Relaxed crystal structures

Al2BiSb (I-42d), relaxed in HSE06+D3:
{"group": "I-42d", "cell": {"a": 6.168, "c": 12.305}, "sites": [["Al", "8d", 0.2585, 0.25, 0.125], ["Bi", "4a", 0, 0, 0], ["Sb", "4b", 0, 0, 0.5]]}

Ga2BiAs (I-42d), relaxed in HSE06+D3:
{"group": "I-42d", "cell": {"a": 5.927, "c": 11.76}, "sites": [["Ga", "8d", 0.2842, 0.25, 0.125], ["Bi", "4a", 0, 0, 0], ["As", "4b", 0, 0, 0.5]]}

Al2BiAs (I-42d), relaxed in HSE06+D3:
{"group": "I-42d", "cell": {"a": 5.935, "c": 11.762}, "sites": [["Al", "8d", 0.2843, 0.25, 0.125], ["Bi", "4a", 0, 0, 0], ["As", "4b", 0, 0, 0.5]]}

Ga2BiSb (I-42d), relaxed in HSE06+D3:
{"group": "I-42d", "cell": {"a": 6.144, "c": 12.276}, "sites": [["Ga", "8d", 0.2598, 0.25, 0.125], ["Bi", "4a", 0, 0, 0], ["Sb", "4b", 0, 0, 0.5]]}

Al2SbAs (I-42d), relaxed in HSE06+D3:
{"group": "I-42d", "cell": {"a": 5.851, "c": 11.653}, "sites": [["Al", "8d", 0.224, 0.25, 0.125], ["As", "4a", 0, 0, 0], ["Sb", "4b", 0, 0, 0.5]]}
